Relaxed structures from a DFT study of Si on Ga's site at the prismatic stacking fault on (11-20) in GaN (P63mc)

They can include metastable forms and reference structures, such as a clean host or a free molecule. Learned potentials proposed many of the starting structures, and made any amorphous part.

A guest at one site (Ga119N120Si, charge +1), relaxed in r2SCAN:
240
Lattice="10.3685 0 0 0 11.0286 0 -2.5921 0 24.0629" pbc="T T T"
Ga 0 0.919 0.732
N 3.231 0.921 0.738
Ga 5.184 0.92 0.731
N 8.415 0.921 0.733
N 0.639 4.595 0.732
Ga 2.592 4.596 0.732
N 5.823 4.595 0.73
Ga 7.776 4.596 0.73
Ga 0 6.433 0.731
N 3.231 6.434 0.734
Ga 5.184 6.433 0.73
N 8.415 6.434 0.732
N 0.639 10.11 0.733
Ga 2.592 10.111 0.734
N 5.823 10.11 0.732
Ga 7.776 10.111 0.731
N 0.638 1.838 2.329
Ga 2.592 1.84 2.331
N 5.821 1.838 2.328
Ga 7.776 1.84 2.323
Ga -0.001 3.677 2.322
N 3.23 3.678 2.328
Ga 5.184 3.677 2.321
N 8.414 3.678 2.325
N 0.638 7.353 2.325
Ga 2.591 7.355 2.323
N 5.822 7.353 2.324
Ga 7.776 7.355 2.321
Ga -0.001 9.191 2.323
N 3.23 9.194 2.331
Ga 5.184 9.192 2.323
N 8.414 9.193 2.327
Ga -0.001 0.92 3.917
N 3.228 0.925 3.936
Ga 5.182 0.921 3.918
N 8.413 0.924 3.922
N 0.637 4.595 3.919
Ga 2.59 4.599 3.916
N 5.821 4.596 3.918
Ga 7.775 4.599 3.912
Ga -0.002 6.434 3.913
N 3.229 6.438 3.921
Ga 5.182 6.434 3.913
N 8.413 6.437 3.918
N 0.637 10.11 3.92
Ga 2.59 10.115 3.919
N 5.82 10.111 3.92
Ga 7.774 10.114 3.914
N 0.637 1.836 5.52
Ga 2.59 1.846 5.527
N 5.817 1.837 5.522
Ga 7.772 1.845 5.509
Ga -0.003 3.676 5.506
N 3.228 3.683 5.518
Ga 5.181 3.678 5.506
N 8.412 3.682 5.511
N 0.635 7.352 5.512
Ga 2.588 7.36 5.507
N 5.819 7.354 5.511
Ga 7.773 7.358 5.504
Ga -0.005 9.189 5.505
N 3.226 9.202 5.524
Ga 5.181 9.191 5.507
N 8.411 9.198 5.515
Ga -0.01 0.911 7.096
Ga 5.177 0.912 7.102
N 8.407 0.933 7.112
N 0.634 4.588 7.105
Ga 2.585 4.613 7.094
N 5.819 4.592 7.102
Ga 7.77 4.61 7.09
Ga -0.008 6.423 7.09
Ga 5.178 6.428 7.091
N 8.41 6.446 7.103
N 3.226 6.451 7.108
N 0.63 10.105 7.108
Ga 2.579 10.131 7.098
N 5.815 10.107 7.107
Ga 7.766 10.126 7.091
N 3.224 0.937 7.153
N 0.648 1.833 8.697
N 5.818 1.835 8.706
Ga 2.581 1.881 8.734
Ga 7.776 1.861 8.704
Ga -0.007 3.663 8.695
N 3.24 3.688 8.692
Ga 5.184 3.67 8.693
N 8.418 3.682 8.683
N 0.642 7.353 8.683
Ga 2.585 7.377 8.695
N 5.825 7.357 8.685
Ga 7.77 7.372 8.693
Ga -0.017 9.167 8.685
N 3.236 9.217 8.707
Ga 5.185 9.178 8.695
N 8.409 9.203 8.691
Ga 0.022 0.922 10.244
N 0.653 4.543 10.248
N 5.837 4.546 10.247
Ga 2.593 4.597 10.24
Ga 7.778 4.587 10.24
Ga -0.002 6.45 10.24
Ga 5.187 6.454 10.243
N 8.427 6.495 10.249
Ga 2.574 10.091 10.245
Ga 7.773 10.101 10.248
Ga 5.188 0.96 10.27
N 8.454 0.982 10.263
N 3.243 6.508 10.252
N 0.647 10.042 10.253
N 5.811 10.07 10.261
N 3.195 1.051 10.405
Si 2.597 0.87 12.083
Ga 7.796 0.938 12.099
N 0.826 0.96 12.094
N 5.86 0.98 12.095
N 3.25 4.548 12.083
N 8.425 4.539 12.091
Ga -0.004 4.584 12.091
Ga 5.192 4.587 12.092
Ga 7.778 6.449 12.096
N 0.648 6.493 12.092
Ga 2.588 6.451 12.095
N 5.837 6.492 12.092
Ga 0.008 10.051 12.092
Ga 5.199 10.122 12.114
N 8.443 10.058 12.096
N 3.193 10.2 12.149
N 3.192 1.75 13.495
Ga 0.033 1.844 13.64
N 8.458 1.826 13.646
Ga 5.18 1.851 13.628
Ga 2.582 3.646 13.604
N 0.647 3.67 13.645
Ga 7.779 3.651 13.641
N 3.236 7.37 13.643
Ga 5.183 7.368 13.644
Ga 7.773 9.171 13.649
N 5.822 3.667 13.651
N 8.416 7.349 13.659
Ga -0.01 7.359 13.651
N 0.642 9.19 13.663
Ga 2.578 9.179 13.679
N 5.819 9.2 13.653
N 0.639 0.919 15.234
Ga 2.579 0.889 15.231
N 5.81 0.932 15.221
Ga 7.773 0.909 15.241
Ga -0.008 4.598 15.243
N 3.225 4.56 15.205
Ga 5.179 4.6 15.243
N 8.409 4.581 15.233
N 0.637 6.431 15.236
Ga 2.587 6.411 15.234
N 5.814 6.437 15.235
Ga 7.767 6.416 15.248
N 3.231 10.1 15.249
N 8.404 10.101 15.24
Ga -0.016 10.115 15.256
Ga 5.182 10.119 15.257
Ga -0.005 1.839 16.834
N 3.229 1.832 16.791
Ga 5.185 1.842 16.83
N 8.41 1.831 16.822
N 0.635 3.675 16.824
Ga 2.587 3.671 16.823
N 5.82 3.678 16.825
Ga 7.774 3.672 16.834
Ga -0.003 7.346 16.836
N 3.227 7.337 16.818
Ga 5.181 7.349 16.835
N 8.412 7.344 16.827
N 0.634 9.187 16.828
Ga 2.587 9.177 16.843
N 5.82 9.189 16.829
Ga 7.774 9.182 16.84
N 0.638 0.918 18.417
Ga 2.591 0.914 18.413
N 5.819 0.919 18.415
Ga 7.774 0.915 18.426
N -1.955 4.59 18.421
Ga -0.002 4.593 18.427
N 3.229 4.587 18.411
Ga 5.183 4.594 18.426
N 0.637 6.431 18.422
Ga 2.59 6.426 18.425
N 5.821 6.432 18.422
Ga 7.775 6.429 18.429
N -1.955 10.105 18.423
Ga -0.002 10.107 18.43
N 3.229 10.104 18.42
Ga 5.183 10.108 18.429
N -1.954 1.834 20.012
Ga 0 1.836 20.018
N 3.23 1.834 20.001
Ga 5.184 1.837 20.016
N 0.638 3.674 20.013
Ga 2.591 3.673 20.014
N 5.822 3.675 20.013
Ga 7.776 3.673 20.019
N -1.954 7.349 20.015
N 3.23 7.348 20.01
Ga -0.001 7.35 20.02
Ga 5.184 7.351 20.019
N 0.638 9.189 20.016
Ga 2.591 9.188 20.021
N 5.822 9.19 20.015
Ga 7.776 9.188 20.022
N 0.639 0.919 21.608
Ga 2.592 0.918 21.605
N 5.823 0.919 21.606
Ga 7.777 0.918 21.611
N -1.953 4.593 21.607
Ga 0 4.594 21.61
N 3.231 4.592 21.603
Ga 5.184 4.594 21.609
N 0.639 6.432 21.609
Ga 2.592 6.431 21.609
N 5.823 6.432 21.608
Ga 7.776 6.431 21.611
N -1.953 10.108 21.609
Ga 0 10.109 21.613
N 3.231 10.108 21.607
Ga 5.184 10.109 21.611
N -1.953 1.837 23.202
Ga 0.001 1.838 23.204
N 3.231 1.836 23.198
Ga 5.185 1.838 23.201
N 0.639 3.676 23.202
Ga 2.592 3.675 23.2
N 5.823 3.676 23.2
Ga 7.777 3.675 23.202
N -1.953 7.351 23.201
Ga 0 7.352 23.203
N 3.231 7.351 23.199
Ga 5.184 7.352 23.202
N 0.639 9.191 23.204
Ga 2.592 9.19 23.203
N 5.823 9.191 23.202
Ga 7.777 9.19 23.204

A guest at one site (Ga119N120Si, charge +1), relaxed in r2SCAN:
240
Lattice="10.3685 0 0 0 11.0286 0 -2.5921 0 24.0629" pbc="T T T"
Ga 0.001 0.917 0.731
N 3.232 0.918 0.73
Ga 5.185 0.917 0.73
N 8.416 0.918 0.729
N 0.639 4.593 0.73
Ga 2.593 4.594 0.732
N 5.823 4.593 0.726
Ga 7.777 4.595 0.73
Ga 0.001 6.432 0.732
N 3.231 6.433 0.732
Ga 5.185 6.432 0.73
N 8.416 6.433 0.73
N 0.639 10.107 0.732
Ga 2.593 10.108 0.733
N 5.823 10.107 0.73
Ga 7.777 10.109 0.732
N 0.64 1.835 2.324
Ga 2.593 1.836 2.323
N 5.824 1.835 2.323
Ga 7.777 1.837 2.322
Ga 0.001 3.674 2.323
N 3.232 3.675 2.326
Ga 5.185 3.674 2.321
N 8.416 3.676 2.323
N 0.64 7.349 2.326
N 5.823 7.349 2.324
Ga 2.593 7.35 2.326
Ga 7.777 7.351 2.323
Ga 0.001 9.188 2.324
N 3.232 9.189 2.327
Ga 5.185 9.188 2.323
N 8.416 9.189 2.324
Ga 0 0.915 3.913
N 3.231 0.918 3.918
Ga 5.185 0.915 3.913
N 8.415 0.918 3.916
N 0.639 4.591 3.919
Ga 2.593 4.593 3.918
N 5.823 4.59 3.918
Ga 7.777 4.594 3.914
Ga 0.001 6.429 3.916
N 3.231 6.432 3.923
Ga 5.185 6.429 3.915
N 8.415 6.433 3.918
N 0.639 10.105 3.919
Ga 2.593 10.107 3.918
N 5.823 10.105 3.919
Ga 7.777 10.108 3.915
N 0.639 1.831 5.511
Ga 2.592 1.836 5.507
N 5.822 1.831 5.511
Ga 7.776 1.838 5.505
Ga 0 3.67 5.507
N 3.23 3.676 5.519
Ga 5.185 3.67 5.508
N 8.414 3.677 5.513
N 0.639 7.345 5.515
N 5.822 7.345 5.514
Ga 2.592 7.351 5.514
Ga 7.776 7.353 5.507
Ga 0 9.184 5.508
N 3.231 9.189 5.518
Ga 5.184 9.184 5.508
N 8.415 9.191 5.513
Ga -0.005 0.901 7.089
N 3.229 0.918 7.105
Ga 5.18 0.901 7.09
N 8.413 0.922 7.101
N 0.637 4.585 7.107
Ga 2.587 4.605 7.099
N 5.82 4.585 7.109
Ga 7.772 4.606 7.093
Ga -0.004 6.42 7.096
N 3.228 6.439 7.118
Ga 5.179 6.419 7.095
N 8.413 6.441 7.107
N 0.637 10.095 7.108
Ga 2.588 10.11 7.102
N 5.82 10.095 7.108
Ga 7.772 10.116 7.095
N 0.645 1.832 8.681
N 5.832 1.831 8.68
Ga 2.588 1.855 8.686
Ga 7.775 1.854 8.688
Ga -0.004 3.653 8.692
N 3.239 3.679 8.701
Ga 5.183 3.652 8.695
N 8.421 3.68 8.689
N 0.648 7.342 8.696
N 5.826 7.342 8.694
Ga 2.593 7.355 8.717
Ga 7.773 7.368 8.697
Ga 0 9.17 8.7
N 3.237 9.183 8.709
Ga 5.183 9.17 8.703
N 8.422 9.191 8.691
Ga -0.002 0.936 10.235
Ga 5.191 0.938 10.239
Ga -0.007 6.443 10.243
Ga 5.199 6.435 10.248
Ga 7.779 10.098 10.245
N 3.248 0.992 10.251
N 8.426 0.98 10.251
N 0.656 4.529 10.258
N 5.829 4.519 10.271
Ga 2.584 4.563 10.258
Ga 7.783 4.567 10.253
N 3.249 6.443 10.285
N 8.421 6.478 10.255
N 0.654 10.059 10.256
Ga 2.596 10.112 10.252
N 5.835 10.059 10.259
Ga 7.782 0.945 12.096
N 0.654 0.993 12.089
Ga 2.587 0.977 12.083
N 5.829 0.992 12.1
N 8.462 4.532 12.106
Ga 0.028 4.581 12.098
Ga 5.188 4.578 12.111
Ga 7.783 6.443 12.101
N 0.646 6.49 12.098
Ga 2.576 6.466 12.106
N 5.832 6.474 12.104
Ga 0 10.104 12.096
N 3.243 10.108 12.118
Ga 5.188 10.11 12.102
N 8.427 10.066 12.099
N 3.196 4.488 12.211
Ga 0.017 1.856 13.646
Ga 5.184 1.879 13.645
Si 2.597 3.675 13.638
Ga 7.786 3.66 13.648
Ga -0.015 7.382 13.645
Ga 5.184 7.378 13.645
Ga 2.583 9.194 13.646
Ga 7.771 9.18 13.646
N 8.445 1.847 13.661
N 3.185 1.999 13.655
N 0.811 3.686 13.655
N 5.846 3.685 13.659
N 3.237 7.364 13.651
N 8.413 7.352 13.66
N 0.64 9.202 13.658
N 5.826 9.199 13.659
N 3.177 4.517 15.102
N 0.634 0.936 15.24
N 5.807 0.94 15.228
Ga 7.769 0.915 15.244
Ga 5.181 4.601 15.23
N 8.437 4.586 15.231
N 0.635 6.444 15.234
Ga 2.575 6.43 15.22
N 5.807 6.431 15.237
Ga 7.77 6.421 15.246
Ga -0.013 10.125 15.248
N 3.224 10.135 15.229
Ga 5.178 10.127 15.245
N 8.406 10.11 15.241
Ga 2.575 0.932 15.256
Ga 0.015 4.614 15.255
Ga -0.013 1.841 16.841
N 3.23 1.84 16.827
Ga 5.185 1.843 16.837
N 8.404 1.839 16.829
N 0.636 3.679 16.825
Ga 2.579 3.66 16.821
N 5.81 3.687 16.814
Ga 7.774 3.678 16.831
N 3.225 7.336 16.803
Ga -0.008 7.36 16.836
Ga 5.182 7.356 16.834
N 8.407 7.35 16.825
N 0.635 9.196 16.825
Ga 2.587 9.192 16.824
N 5.814 9.195 16.824
Ga 7.77 9.191 16.835
N 0.634 0.921 18.42
Ga 2.587 0.914 18.428
N 5.819 0.921 18.419
Ga 7.772 0.917 18.431
N -1.96 4.595 18.417
Ga -0.007 4.601 18.429
N 3.227 4.597 18.386
Ga 5.183 4.602 18.423
N 0.633 6.437 18.418
Ga 2.585 6.436 18.418
N 5.818 6.438 18.419
Ga 7.772 6.436 18.428
N -1.958 10.108 18.422
Ga -0.004 10.11 18.428
N 3.226 10.104 18.414
Ga 5.181 10.11 18.427
N -1.956 1.839 20.014
Ga -0.003 1.839 20.021
N 3.228 1.838 20.008
Ga 5.182 1.839 20.019
N 0.638 3.679 20.008
Ga 2.59 3.677 20.005
N 5.818 3.679 20.006
Ga 7.773 3.676 20.018
N 3.228 7.35 20.005
N -1.956 7.352 20.014
Ga -0.003 7.354 20.021
Ga 5.182 7.354 20.02
N 0.636 9.192 20.013
Ga 2.589 9.189 20.017
N 5.82 9.192 20.013
Ga 7.774 9.191 20.021
N 0.638 0.92 21.606
Ga 2.591 0.919 21.609
N 5.822 0.92 21.605
Ga 7.776 0.919 21.612
N -1.954 4.594 21.605
Ga -0.001 4.596 21.61
N 3.229 4.594 21.594
Ga 5.183 4.596 21.608
N 0.638 6.434 21.606
Ga 2.591 6.433 21.607
N 5.822 6.434 21.605
Ga 7.775 6.433 21.612
N -1.954 10.109 21.608
Ga -0.001 10.11 21.612
N 3.23 10.109 21.603
Ga 5.183 10.11 21.611
N -1.953 1.837 23.2
Ga 0 1.838 23.203
N 3.231 1.837 23.197
Ga 5.184 1.838 23.202
N 0.639 3.676 23.198
Ga 2.592 3.676 23.197
N 5.823 3.677 23.197
Ga 7.777 3.675 23.202
N -1.953 7.351 23.201
Ga 0 7.352 23.204
N 3.231 7.35 23.197
Ga 5.184 7.352 23.203
N 0.639 9.19 23.2
Ga 2.592 9.189 23.202
N 5.823 9.19 23.199
Ga 7.777 9.189 23.204

A guest at one site (Ga119N120Si, charge +1), relaxed in r2SCAN:
240
Lattice="10.3685 0 0 0 11.0286 0 -2.5921 0 24.0629" pbc="T T T"
Ga 0 0.919 0.731
N 3.231 0.92 0.728
Ga 5.184 0.919 0.726
N 8.414 0.92 0.726
N 0.638 4.595 0.728
Ga 2.592 4.596 0.732
N 5.822 4.594 0.725
Ga 7.776 4.596 0.731
Ga 0 6.433 0.732
N 3.231 6.434 0.729
Ga 5.184 6.433 0.73
N 8.415 6.434 0.728
N 0.638 10.109 0.729
Ga 2.592 10.11 0.732
N 5.823 10.109 0.726
Ga 7.776 10.11 0.731
N 0.639 1.837 2.322
Ga 2.593 1.839 2.324
N 5.823 1.837 2.318
Ga 7.777 1.839 2.322
Ga 0 3.676 2.323
N 3.231 3.677 2.322
Ga 5.184 3.676 2.321
N 8.415 3.677 2.321
N 0.639 7.352 2.323
Ga 2.592 7.353 2.324
N 5.823 7.352 2.321
Ga 7.777 7.353 2.323
Ga 0 9.19 2.324
N 3.231 9.192 2.323
Ga 5.185 9.19 2.322
N 8.415 9.192 2.322
Ga 0 0.918 3.914
N 3.231 0.922 3.917
Ga 5.185 0.918 3.912
N 8.415 0.922 3.915
N 0.639 4.594 3.915
Ga 2.592 4.597 3.915
N 5.823 4.594 3.914
Ga 7.777 4.597 3.913
Ga 0 6.432 3.915
N 3.231 6.436 3.918
Ga 5.184 6.432 3.914
N 8.415 6.436 3.915
N 0.639 10.108 3.916
Ga 2.592 10.111 3.915
N 5.823 10.108 3.915
Ga 7.777 10.112 3.914
N 0.639 1.835 5.511
Ga 2.593 1.842 5.51
N 5.822 1.835 5.509
Ga 7.776 1.842 5.506
Ga 0 3.674 5.506
N 3.231 3.68 5.512
Ga 5.184 3.674 5.505
N 8.415 3.68 5.509
N 0.639 7.35 5.511
N 5.823 7.35 5.51
Ga 2.592 7.356 5.509
Ga 7.777 7.356 5.506
Ga 0 9.188 5.506
N 3.231 9.195 5.512
Ga 5.185 9.188 5.506
N 8.415 9.195 5.51
Ga -0.004 0.908 7.092
N 3.229 0.928 7.11
Ga 5.181 0.908 7.093
N 8.414 0.928 7.103
N 0.638 4.588 7.103
Ga 2.588 4.609 7.094
N 5.822 4.589 7.102
Ga 7.773 4.609 7.091
Ga -0.004 6.423 7.093
N 3.23 6.444 7.108
Ga 5.181 6.423 7.093
N 8.414 6.444 7.103
N 0.637 10.101 7.103
Ga 2.588 10.121 7.094
N 5.821 10.102 7.103
Ga 7.773 10.122 7.092
N 0.647 1.834 8.686
N 5.83 1.835 8.686
Ga 2.591 1.861 8.7
Ga 7.775 1.859 8.694
Ga -0.002 3.659 8.693
N 3.239 3.683 8.687
Ga 5.183 3.66 8.693
N 8.423 3.682 8.684
N 0.648 7.348 8.688
N 5.83 7.349 8.688
Ga 2.592 7.368 8.703
Ga 7.776 7.371 8.696
Ga -0.001 9.172 8.694
N 3.239 9.197 8.692
Ga 5.184 9.174 8.695
N 8.423 9.197 8.686
Ga 0.003 0.936 10.241
Ga 5.188 0.941 10.245
Ga 2.594 4.575 10.247
Ga 7.781 4.58 10.242
Ga 0.004 6.447 10.243
Ga 5.19 6.445 10.244
Ga 2.595 10.102 10.241
Ga 7.78 10.1 10.24
N 3.245 0.991 10.275
N 8.429 0.981 10.258
N 0.653 4.536 10.255
N 5.839 4.538 10.253
N 3.246 6.481 10.265
N 8.43 6.489 10.255
N 0.653 10.057 10.254
N 5.837 10.061 10.254
Ga 2.59 0.915 12.116
Ga 7.78 0.937 12.1
N 0.659 0.972 12.101
N 5.826 0.981 12.109
N 3.246 4.509 12.109
N 8.427 4.536 12.1
Ga 0 4.58 12.095
Ga 5.191 4.573 12.094
Ga 2.595 6.445 12.105
Ga 7.777 6.447 12.097
N 0.655 6.487 12.101
N 5.833 6.485 12.102
Ga -0.007 10.091 12.09
N 3.25 10.06 12.101
Ga 5.194 10.095 12.094
N 8.422 10.057 12.099
Ga 0.017 1.863 13.638
Ga 7.774 3.654 13.648
Ga -0.009 7.368 13.645
Ga 5.182 7.371 13.648
Ga 2.577 9.187 13.634
Ga 7.774 9.176 13.65
Ga 5.183 1.848 13.666
N 8.446 1.828 13.672
N 0.645 3.681 13.667
Ga 2.58 3.657 13.667
N 5.819 3.667 13.666
N 3.234 7.371 13.673
N 8.416 7.352 13.663
N 0.643 9.198 13.66
N 5.818 9.204 13.674
N 3.186 1.759 13.801
N 0.799 0.924 15.244
Si 2.585 0.911 15.25
N 5.837 0.927 15.243
Ga 7.783 0.908 15.247
Ga -0.018 4.612 15.248
N 3.228 4.593 15.242
Ga 5.181 4.609 15.247
N 8.402 4.587 15.243
N 0.629 6.442 15.244
Ga 2.577 6.431 15.247
N 5.816 6.441 15.243
Ga 7.766 6.425 15.248
Ga 0.014 10.113 15.247
Ga 5.179 10.141 15.247
N 8.436 10.113 15.243
N 3.173 10.26 15.244
N 3.175 1.759 16.698
Ga 0.017 1.844 16.842
Ga 5.184 1.831 16.819
N 8.438 1.83 16.822
N 0.634 3.677 16.827
Ga 2.577 3.675 16.813
N 5.808 3.664 16.828
Ga 7.773 3.668 16.834
Ga -0.011 7.354 16.836
N 3.224 7.377 16.816
Ga 5.181 7.358 16.832
N 8.405 7.355 16.831
N 0.634 9.197 16.832
Ga 2.577 9.207 16.845
N 5.807 9.203 16.819
Ga 7.773 9.193 16.832
N 0.635 0.917 18.42
Ga 2.578 0.9 18.418
N 5.809 0.925 18.409
Ga 7.774 0.919 18.423
N -1.962 4.592 18.419
Ga -0.009 4.598 18.429
N 3.225 4.577 18.399
Ga 5.181 4.594 18.426
N 0.635 6.434 18.419
Ga 2.587 6.433 18.416
N 5.813 6.434 18.418
Ga 7.769 6.433 18.427
N -1.965 10.109 18.423
Ga -0.014 10.107 18.434
N 3.23 10.108 18.422
Ga 5.184 10.109 18.43
N -1.96 1.837 20.009
Ga -0.007 1.841 20.022
N 3.227 1.838 19.979
Ga 5.183 1.842 20.016
N 0.633 3.677 20.011
Ga 2.584 3.677 20.012
N 5.818 3.678 20.012
Ga 7.772 3.677 20.021
N -1.958 7.35 20.013
Ga -0.005 7.35 20.021
N 3.226 7.345 20.005
Ga 5.18 7.35 20.019
N 0.634 9.19 20.012
Ga 2.587 9.183 20.022
N 5.819 9.19 20.011
Ga 7.772 9.187 20.023
N 0.637 0.92 21.601
Ga 2.59 0.918 21.599
N 5.818 0.92 21.599
Ga 7.773 0.918 21.611
N -1.956 4.594 21.606
Ga -0.004 4.596 21.613
N 3.228 4.591 21.598
Ga 5.182 4.596 21.612
N 0.636 6.433 21.606
Ga 2.589 6.431 21.609
N 5.82 6.433 21.605
Ga 7.774 6.432 21.613
N -1.956 10.109 21.606
Ga -0.003 10.109 21.613
N 3.228 10.109 21.6
Ga 5.182 10.109 21.611
N -1.955 1.837 23.196
Ga -0.001 1.838 23.202
N 3.229 1.836 23.186
Ga 5.183 1.838 23.2
N 0.637 3.676 23.198
Ga 2.59 3.675 23.199
N 5.821 3.676 23.197
Ga 7.775 3.675 23.204
N -1.955 7.352 23.199
Ga -0.001 7.352 23.204
N 3.229 7.351 23.195
Ga 5.183 7.353 23.203
N 0.638 9.191 23.198
Ga 2.591 9.19 23.202
N 5.821 9.191 23.197
Ga 7.775 9.19 23.204

A guest at one site (Ga119N120Si, charge +1), relaxed in r2SCAN:
240
Lattice="10.3685 0 0 0 11.0286 0 -2.5921 0 24.0629" pbc="T T T"
Ga -0.001 0.918 0.733
N 3.23 0.919 0.727
Ga 5.183 0.918 0.731
N 8.414 0.92 0.726
N 0.638 4.594 0.726
Ga 2.591 4.595 0.732
N 5.821 4.593 0.716
Ga 7.775 4.595 0.73
Ga -0.001 6.432 0.733
N 3.23 6.433 0.727
Ga 5.183 6.432 0.729
N 8.414 6.433 0.726
N 0.638 10.109 0.728
Ga 2.591 10.109 0.733
N 5.822 10.108 0.724
Ga 7.775 10.11 0.732
N 0.639 1.837 2.321
Ga 2.592 1.838 2.324
N 5.823 1.837 2.319
Ga 7.776 1.838 2.323
Ga 0 3.675 2.323
N 3.231 3.677 2.32
Ga 5.184 3.675 2.318
N 8.414 3.677 2.318
N 5.823 7.35 2.317
N 0.639 7.351 2.321
Ga 2.592 7.352 2.324
Ga 7.776 7.352 2.323
Ga 0 9.189 2.324
N 3.231 9.19 2.321
Ga 5.184 9.189 2.322
N 8.415 9.191 2.32
Ga 0 0.917 3.915
N 3.231 0.92 3.915
Ga 5.185 0.917 3.914
N 8.415 0.92 3.913
N 0.639 4.592 3.914
Ga 2.593 4.595 3.916
N 5.823 4.592 3.911
Ga 7.777 4.596 3.914
Ga 0 6.431 3.915
N 3.231 6.434 3.915
Ga 5.185 6.431 3.913
N 8.415 6.434 3.913
N 0.639 10.107 3.914
Ga 2.593 10.11 3.916
N 5.823 10.107 3.913
Ga 7.777 10.11 3.914
N 0.639 1.834 5.509
Ga 2.593 1.84 5.508
N 5.823 1.834 5.508
Ga 7.777 1.84 5.506
Ga 0.001 3.672 5.508
N 3.231 3.679 5.512
Ga 5.185 3.672 5.506
N 8.415 3.679 5.508
N 0.639 7.347 5.509
N 5.823 7.347 5.508
Ga 2.593 7.354 5.509
Ga 7.777 7.354 5.506
Ga 0.001 9.186 5.507
N 3.231 9.192 5.51
Ga 5.185 9.186 5.506
N 8.415 9.193 5.508
Ga -0.003 0.906 7.093
N 3.231 0.926 7.103
Ga 5.182 0.907 7.093
N 8.415 0.927 7.101
N 0.638 4.585 7.104
Ga 2.589 4.605 7.098
N 5.822 4.585 7.102
Ga 7.774 4.605 7.094
Ga -0.003 6.42 7.093
N 3.231 6.439 7.104
Ga 5.182 6.42 7.092
N 8.415 6.44 7.101
N 0.639 10.1 7.102
Ga 2.59 10.119 7.094
N 5.823 10.1 7.101
Ga 7.774 10.12 7.092
N 0.649 1.832 8.685
N 5.833 1.833 8.684
Ga 2.593 1.855 8.698
Ga 7.777 1.856 8.694
Ga 0.001 3.656 8.698
N 3.239 3.681 8.695
Ga 5.184 3.657 8.698
N 8.425 3.681 8.687
N 0.649 7.345 8.685
N 5.832 7.346 8.684
Ga 2.593 7.367 8.698
Ga 7.777 7.369 8.694
Ga 0.001 9.17 8.694
N 3.241 9.191 8.686
Ga 5.185 9.171 8.694
N 8.425 9.193 8.683
Ga 0.005 0.931 10.241
Ga 5.191 0.931 10.241
Ga 7.78 4.58 10.245
Ga 0.005 6.448 10.243
Ga 5.19 6.449 10.243
Ga 2.598 10.09 10.244
Ga 7.783 10.093 10.242
N 3.249 0.971 10.255
N 8.432 0.973 10.251
N 0.657 4.536 10.259
N 5.837 4.538 10.259
Ga 2.598 4.581 10.257
N 3.247 6.487 10.262
N 8.432 6.488 10.253
N 0.656 10.051 10.253
N 5.84 10.051 10.253
Ga 2.596 0.928 12.094
Ga 7.781 0.932 12.093
N 0.655 0.974 12.098
N 5.839 0.974 12.098
N 8.428 4.542 12.103
Ga 0 4.584 12.096
N 3.248 4.555 12.135
Ga 5.192 4.59 12.103
N 0.652 6.492 12.101
Ga 2.592 6.457 12.104
N 5.839 6.494 12.099
Ga 7.781 6.453 12.095
N 3.246 10.047 12.104
Ga 0.004 10.092 12.095
Ga 5.189 10.092 12.096
N 8.431 10.052 12.098
Ga -0.012 1.855 13.639
Ga 5.186 1.857 13.642
Ga -0.007 7.375 13.645
Ga 5.183 7.372 13.648
Ga 7.771 9.175 13.647
N 3.241 1.836 13.663
N 8.415 1.835 13.664
Ga 2.58 3.644 13.654
N 0.646 3.68 13.667
N 5.82 3.688 13.679
Ga 7.775 3.661 13.651
N 3.236 7.336 13.689
N 8.418 7.348 13.669
N 0.646 9.197 13.669
Ga 2.589 9.176 13.658
N 5.825 9.197 13.67
N 0.635 0.933 15.244
Ga 2.575 0.93 15.236
Ga 0.015 4.613 15.24
N 0.635 6.442 15.25
N 5.808 6.428 15.248
Ga 7.771 6.419 15.248
Ga -0.013 10.123 15.247
N 8.406 10.109 15.246
N 5.808 0.939 15.256
Ga 7.771 0.915 15.25
Ga 5.181 4.599 15.264
N 8.438 4.584 15.255
Ga 2.575 6.426 15.269
N 3.225 10.133 15.26
Ga 5.178 10.126 15.25
N 3.176 4.515 15.381
Ga 0.017 1.835 16.835
N 8.437 1.849 16.834
Ga 5.183 1.863 16.835
N 3.174 1.996 16.833
N 0.799 3.681 16.834
Si 2.588 3.678 16.834
N 5.838 3.681 16.834
Ga 7.786 3.676 16.835
Ga -0.015 7.362 16.835
N 3.229 7.358 16.834
Ga 5.184 7.359 16.835
N 8.403 7.351 16.834
N 0.63 9.196 16.834
Ga 2.581 9.2 16.835
N 5.816 9.194 16.833
Ga 7.77 9.192 16.835
N 3.175 4.519 18.289
N 0.635 0.926 18.426
Ga 2.577 0.938 18.437
N 5.808 0.931 18.413
Ga 7.773 0.924 18.424
N -1.931 4.59 18.416
Ga 0.017 4.602 18.435
Ga 5.183 4.588 18.411
N 0.635 6.435 18.421
Ga 2.577 6.435 18.405
N 5.808 6.421 18.422
Ga 7.773 6.429 18.426
N -1.963 10.115 18.424
Ga -0.01 10.111 18.428
N 3.224 10.138 18.411
Ga 5.181 10.115 18.424
N -1.964 1.84 20.014
Ga -0.013 1.836 20.026
N 3.231 1.839 20.013
Ga 5.185 1.838 20.022
N 0.635 3.674 20.012
Ga 2.578 3.659 20.008
N 5.809 3.682 20
Ga 7.774 3.678 20.015
N 3.225 7.336 19.991
N -1.961 7.351 20.011
Ga -0.008 7.356 20.022
Ga 5.182 7.351 20.018
N 0.635 9.191 20.011
Ga 2.587 9.192 20.008
N 5.814 9.191 20.009
Ga 7.769 9.192 20.019
N 0.635 0.919 21.605
Ga 2.587 0.912 21.613
N 5.819 0.918 21.604
Ga 7.772 0.917 21.615
N -1.96 4.595 21.601
Ga -0.007 4.598 21.614
N 3.227 4.596 21.571
Ga 5.183 4.599 21.607
N 0.633 6.434 21.603
Ga 2.585 6.435 21.604
N 5.818 6.435 21.604
Ga 7.772 6.435 21.613
N -1.957 10.108 21.605
Ga -0.004 10.108 21.613
N 3.227 10.103 21.598
Ga 5.181 10.108 21.611
N -1.956 1.838 23.198
Ga -0.003 1.838 23.205
N 3.228 1.837 23.192
Ga 5.182 1.838 23.203
N 0.637 3.677 23.193
Ga 2.59 3.676 23.19
N 5.818 3.677 23.191
Ga 7.773 3.675 23.203
N 3.228 7.349 23.19
N -1.956 7.352 23.198
Ga -0.003 7.353 23.205
Ga 5.182 7.353 23.204
N 0.636 9.19 23.198
Ga 2.589 9.188 23.201
N 5.82 9.191 23.197
Ga 7.774 9.19 23.205
